Relaxed structures: P-3m1 La2O2S(0001) on P-3m1 CaMg2N2(10-11)

5 cells of La2O2S(0001) on 3 of CaMg2N2(10-11), with [1-100] along [2-1-1-3]; the film is strained by +4.8% and −3.5% in the plane and −0.4% along its normal. The learned potential PET-MAD placed the film on the substrate, for up to three pairs of terminations. DFT then relaxed up to 6 Å on each side of the interface, with the rest of the substrate held and the rest of the film rigid, and the same atoms of each slab alone.

The interface (21 Ca, 30 La, 42 Mg, 42 N, 30 O and 15 S atoms), relaxed in r2SCAN+rVV10:
180
Lattice="1.7616 6.768 0 -10.5694 0 0 0 0 51.84" pbc="T T F"
Mg -7.05 2.345 6.658
Mg -3.527 2.345 6.658
Mg -0.004 2.345 6.658
N -8.81 3.3 7.194
N -5.287 3.3 7.194
N -1.764 3.3 7.194
Ca -7.042 5.347 7.297
Ca -3.519 5.347 7.297
Ca 0.004 5.347 7.297
N -7.049 0.382 7.629
N -3.526 0.382 7.629
N -0.003 0.382 7.629
Mg -8.812 1.321 8.287
Mg -5.288 1.321 8.287
Mg -1.765 1.321 8.287
Mg -8.808 3.795 9.243
Mg -5.285 3.795 9.243
Mg -1.762 3.795 9.243
N -7.046 4.746 9.909
N -3.523 4.746 9.909
N 0 4.746 9.909
Ca -8.809 6.635 10.111
Ca -5.285 6.635 10.111
Ca -1.762 6.635 10.111
N -8.808 1.786 10.323
N -5.285 1.786 10.323
N -1.762 1.786 10.323
Mg -7.047 2.745 10.942
Mg -3.524 2.745 10.942
Mg 0 2.745 10.942
Mg -7.046 5.176 11.989
Mg -3.523 5.176 11.989
Mg 0 5.176 11.989
N -8.808 6.132 12.645
N -5.285 6.132 12.645
N -1.762 6.132 12.645
Ca -8.808 1.266 12.824
Ca -5.285 1.266 12.824
Ca -1.762 1.266 12.824
N -7.046 3.167 13.003
N -3.523 3.167 13.003
N 0 3.167 13.003
Mg -8.808 4.124 13.659
Mg -5.285 4.124 13.659
Mg -1.762 4.124 13.659
Mg -8.808 6.551 14.712
Mg -5.285 6.551 14.712
Mg -1.762 6.551 14.712
N -8.808 0.74 15.368
N -5.285 0.74 15.368
N -1.762 0.74 15.368
Ca -7.046 2.641 15.547
Ca -3.523 2.641 15.547
Ca 0 2.641 15.547
N -8.808 4.543 15.726
N -5.285 4.543 15.726
N -1.762 4.543 15.726
Mg -7.046 5.5 16.383
Mg -3.523 5.5 16.383
Mg 0 5.5 16.383
Mg -8.808 1.159 17.436
Mg -5.285 1.159 17.436
Mg -1.762 1.159 17.436
N -7.046 2.115 18.092
N -3.523 2.115 18.092
N 0 2.115 18.092
Ca -8.808 4.017 18.271
Ca -5.285 4.017 18.271
Ca -1.762 4.017 18.271
N -7.046 5.918 18.45
N -3.523 5.918 18.45
N 0 5.918 18.45
Mg -7.046 0.107 19.106
Mg -3.523 0.107 19.106
Mg 0 0.107 19.106
Mg -7.064 2.515 20.161
Mg -3.48 2.525 20.163
Mg -0.017 2.552 20.169
N -5.285 3.473 20.696
N -8.819 3.48 20.825
N -1.742 3.531 20.864
Ca -7.088 5.372 20.941
Ca -3.497 5.373 20.957
Ca 0.006 5.476 21.03
N -7.072 0.506 21.184
N -3.452 0.546 21.18
N -0.025 0.519 21.201
Mg -8.858 1.444 21.845
Mg -5.248 1.409 21.78
Mg -1.734 1.567 21.956
Mg -5.35 3.863 22.688
Mg -8.826 3.877 22.881
Mg -1.781 4.087 22.942
N -3.595 5.035 23.342
N -7.023 4.736 23.463
Ca -5.273 6.595 23.582
N 0.063 4.903 23.707
N -5.22 1.959 23.763
Ca -3.457 0.203 23.872
N -8.904 1.816 23.945
Ca -8.594 6.492 23.929
N -1.957 2.197 24.093
Mg -7.036 2.6 24.373
Mg -0.062 2.875 24.488
Mg -3.755 3.292 24.475
O -8.105 5.975 26.235
O -3.132 0.164 26.277
O -6.855 1.834 26.318
O -4.003 4.12 26.34
O -0.089 2.978 26.456
La 0.353 5.27 26.775
La -9.063 1.267 26.893
La -2.311 2.377 26.896
La -3.469 6.559 26.891
La -6.225 3.943 27.011
S -4.647 2.038 28.837
S -1.852 4.795 28.823
S -5.681 6.17 28.829
S -0.775 0.717 28.854
S -8.484 3.495 28.863
La -3.004 0.273 30.775
La -6.874 1.646 30.789
La -0.183 2.994 30.771
La -4.046 4.333 30.786
La -7.943 5.704 30.783
O -9.15 1.206 31.412
O -2.456 2.559 31.412
O -6.332 3.913 31.412
O 0.362 5.266 31.412
O -3.513 6.62 31.412
O -2.973 0.272 33.183
O -6.849 1.625 33.183
O -0.155 2.979 33.183
O -4.03 4.332 33.183
O -7.906 5.686 33.183
La -9.121 1.192 33.813
La -2.427 2.545 33.813
La -6.302 3.899 33.813
La 0.392 5.252 33.813
La -3.484 6.606 33.813
S -0.78 0.739 35.751
S -4.655 2.092 35.751
S -8.531 3.446 35.751
S -1.837 4.799 35.751
S -5.712 6.153 35.751
La -3.006 0.284 37.687
La -6.882 1.638 37.687
La -0.187 2.991 37.687
La -4.063 4.345 37.687
La -7.938 5.699 37.687
O -9.15 1.206 38.318
O -2.456 2.559 38.318
O -6.332 3.913 38.318
O 0.362 5.266 38.318
O -3.513 6.62 38.318
O -2.973 0.272 40.089
O -6.849 1.625 40.089
O -0.155 2.979 40.089
O -4.03 4.332 40.089
O -7.906 5.686 40.089
La -9.125 1.195 40.716
La -2.431 2.549 40.716
La -6.307 3.903 40.716
La 0.387 5.256 40.716
La -3.488 6.61 40.716
S -0.786 0.738 42.669
S -4.662 2.091 42.669
S -8.537 3.445 42.669
S -1.843 4.798 42.669
S -5.718 6.152 42.669
La -3.016 0.281 44.632
La -6.891 1.634 44.632
La -0.197 2.988 44.632
La -4.073 4.342 44.632
La -7.948 5.695 44.632
O -9.108 1.17 45.191
O -2.414 2.523 45.191
O -6.289 3.877 45.191
O 0.405 5.23 45.191
O -3.47 6.584 45.191

The strained slab of P-3m1 La2O2S(0001) alone (30 La, 30 O and 15 S atoms), relaxed in r2SCAN+rVV10:
75
Lattice="1.7616 6.768 0 -10.5694 0 0 0 0 32" pbc="T T F"
O -2.999 0.302 6.58
O -6.874 1.657 6.581
O -0.179 3.01 6.58
O -4.053 4.361 6.581
O -7.93 5.716 6.581
La -9.092 1.184 7.146
La -2.399 2.539 7.146
La -6.274 3.891 7.146
La 0.421 5.244 7.146
La -3.454 6.598 7.146
S -0.76 0.736 9.088
S -4.636 2.089 9.088
S -8.511 3.443 9.088
S -1.817 4.797 9.088
S -5.693 6.15 9.088
La -2.997 0.283 11.027
La -6.873 1.637 11.027
La -0.178 2.99 11.028
La -4.054 4.344 11.027
La -7.93 5.698 11.028
O -9.145 1.205 11.662
O -2.451 2.558 11.662
O -6.326 3.912 11.662
O 0.368 5.266 11.662
O -3.508 6.619 11.662
O -2.968 0.271 13.433
O -6.843 1.624 13.433
O -0.15 2.978 13.433
O -4.025 4.332 13.433
O -7.9 5.685 13.433
La -9.115 1.191 14.063
La -2.421 2.544 14.063
La -6.297 3.898 14.063
La 0.397 5.252 14.063
La -3.478 6.605 14.063
S -0.774 0.738 16
S -4.65 2.091 16
S -8.525 3.445 16
S -1.831 4.799 16
S -5.707 6.152 16
La -3.001 0.283 17.937
La -6.876 1.637 17.937
La -0.182 2.991 17.937
La -4.058 4.344 17.937
La -7.933 5.698 17.937
O -9.145 1.205 18.568
O -2.451 2.558 18.568
O -6.326 3.912 18.568
O 0.368 5.266 18.568
O -3.508 6.619 18.568
O -2.968 0.271 20.338
O -6.843 1.624 20.338
O -0.15 2.978 20.338
O -4.025 4.332 20.338
O -7.9 5.685 20.338
La -9.12 1.195 20.965
La -2.426 2.548 20.965
La -6.301 3.902 20.965
La 0.393 5.255 20.965
La -3.483 6.609 20.965
S -0.781 0.737 22.919
S -4.656 2.09 22.919
S -8.532 3.444 22.919
S -1.838 4.798 22.919
S -5.713 6.151 22.919
La -3.01 0.28 24.881
La -6.886 1.634 24.881
La -0.192 2.987 24.881
La -4.067 4.341 24.881
La -7.943 5.694 24.881
O -9.102 1.169 25.441
O -2.408 2.522 25.441
O -6.284 3.876 25.441
O 0.41 5.23 25.441
O -3.465 6.583 25.441
